Relaxed surfaces of HfTiNb2C4 (Cmmm)

Miller indices refer to the conventional cell with roughly a = 9.0 Å, b = 6.3 Å, c = 3.2 Å. A slab's termination, or an adsorbate's site, needn't be the most stable one. Unless it was free, the lattice is the bulk crystal's, which may come from another functional.

A (021) slab (16 C, 4 Hf, 8 Nb and 4 Ti atoms), relaxed in RPBE:
32
Lattice="6.3766 0 0 0.0156 6.3766 0 0 0 21.8477" pbc="T T F"
C 1.568 1.564 7.492
C 4.812 1.563 7.517
C 1.575 4.809 7.517
C 4.82 4.808 7.535
Hf 3.196 3.188 7.57
Nb 6.373 3.198 7.68
Nb 3.214 6.366 7.68
Ti 6.385 6.37 7.674
C 6.363 6.347 9.738
Hf 1.599 1.595 9.823
Nb 4.776 1.599 9.841
C 3.219 3.211 9.786
C 6.353 3.213 9.753
Nb 1.611 4.772 9.841
Ti 4.785 4.773 9.829
C 3.229 6.345 9.753
Ti 3.196 3.188 12.019
Nb 6.37 3.189 12.007
Nb 3.205 6.362 12.007
Hf 6.382 6.366 12.024
C 1.618 1.614 12.11
C 4.752 1.616 12.095
C 1.628 4.748 12.095
C 4.761 4.75 12.061
Ti 1.595 1.592 14.174
Nb 4.767 1.596 14.168
Nb 1.607 4.763 14.168
C 3.153 0.022 14.331
C 0.029 3.153 14.331
C 3.161 3.153 14.313
Hf 4.785 4.773 14.277
C 0.021 0.02 14.355

A (021) slab with CO added as an adsorbate (17 C, 4 Hf, 8 Nb, 1 O and 4 Ti atoms), relaxed in RPBE with the first 16 atoms held:
34
Lattice="6.3766 0 0 0.0156 6.3766 0 0 0 21.8477" pbc="T T F"
C 1.568 1.564 6.242
C 4.812 1.563 6.267
Hf 3.196 3.188 6.32
C 1.575 4.809 6.267
C 4.82 4.808 6.285
Nb 6.373 3.198 6.43
Nb 3.214 6.366 6.43
Ti 6.385 6.37 6.424
C 3.219 3.211 8.536
C 6.353 3.213 8.503
C 3.229 6.345 8.503
C 6.363 6.347 8.488
Hf 1.599 1.595 8.573
Nb 4.776 1.599 8.591
Nb 1.611 4.772 8.591
Ti 4.785 4.773 8.579
Nb 3.208 0.009 10.765
Hf 6.357 0 10.781
C 4.752 1.616 10.8
Ti 3.21 3.172 10.776
Nb 6.348 3.17 10.765
C 1.627 4.749 10.84
C 4.762 4.749 10.818
C 1.619 1.614 10.864
Ti 1.599 1.593 12.923
Nb 1.608 4.763 12.908
Nb 4.77 1.592 12.993
Hf 4.784 4.769 13.025
C 0.039 0.002 13.103
C 3.145 0.011 13.081
C 0.042 3.16 13.078
C 3.148 3.164 13.058
C 4.775 1.596 15.25
O 4.772 1.602 16.4

A (021) slab with CO added as an adsorbate (17 C, 4 Hf, 8 Nb, 1 O and 4 Ti atoms), relaxed in RPBE with the first 16 atoms held:
34
Lattice="6.3766 0 0 0.0156 6.3766 0 0 0 21.8477" pbc="T T F"
C 1.568 1.564 6.242
C 4.812 1.563 6.267
Hf 3.196 3.188 6.32
C 1.575 4.809 6.267
C 4.82 4.808 6.285
Nb 6.373 3.198 6.43
Nb 3.214 6.366 6.43
Ti 6.385 6.37 6.424
C 3.219 3.211 8.536
C 6.353 3.213 8.503
C 3.229 6.345 8.503
C 6.363 6.347 8.488
Hf 1.599 1.595 8.573
Nb 4.776 1.599 8.591
Nb 1.611 4.772 8.591
Ti 4.785 4.773 8.579
C 4.752 1.617 10.847
Ti 3.201 3.194 10.771
Nb 6.353 3.205 10.76
C 1.628 4.748 10.847
C 4.762 4.751 10.786
Nb 3.22 6.345 10.76
Hf 6.379 6.364 10.778
C 1.618 1.614 10.854
Ti 1.596 1.592 12.913
Nb 4.766 1.6 12.918
Nb 1.612 4.762 12.918
C 0.03 0.03 13.106
C 3.149 0.029 13.081
C 0.038 3.148 13.081
C 3.157 3.149 13.064
Hf 4.789 4.777 13.1
C 4.829 4.785 15.482
O 4.859 4.791 16.628

A (021) slab with CO added as an adsorbate (17 C, 4 Hf, 8 Nb, 1 O and 4 Ti atoms), relaxed in RPBE with the first 16 atoms held:
34
Lattice="6.3766 0 0 0.0156 6.3766 0 0 0 21.8477" pbc="T T F"
C 1.568 1.564 6.242
C 4.812 1.563 6.267
Hf 3.196 3.188 6.32
C 1.575 4.809 6.267
C 4.82 4.808 6.285
Nb 6.373 3.198 6.43
Nb 3.214 6.366 6.43
Ti 6.385 6.37 6.424
C 3.219 3.211 8.536
C 6.353 3.213 8.503
C 3.229 6.345 8.503
C 6.363 6.347 8.488
Hf 1.599 1.595 8.573
Nb 4.776 1.599 8.591
Nb 1.611 4.772 8.591
Ti 4.785 4.773 8.579
Nb 6.365 3.195 10.635
Nb 3.207 6.357 10.74
Ti 3.19 3.188 10.786
C 4.766 4.744 10.814
Hf 6.381 6.371 10.789
C 1.61 1.623 10.867
C 4.751 1.619 10.856
C 1.624 4.748 10.856
Nb 4.694 1.541 12.927
Ti 1.63 1.56 12.927
Nb 1.659 4.838 12.929
Hf 4.777 4.777 13.03
C 0.022 0.021 13.114
C 3.154 0.019 13.105
C 3.158 3.152 13.07
C 0.025 3.156 13.717
C 0.142 3.025 15.035
O 0.252 2.904 16.207
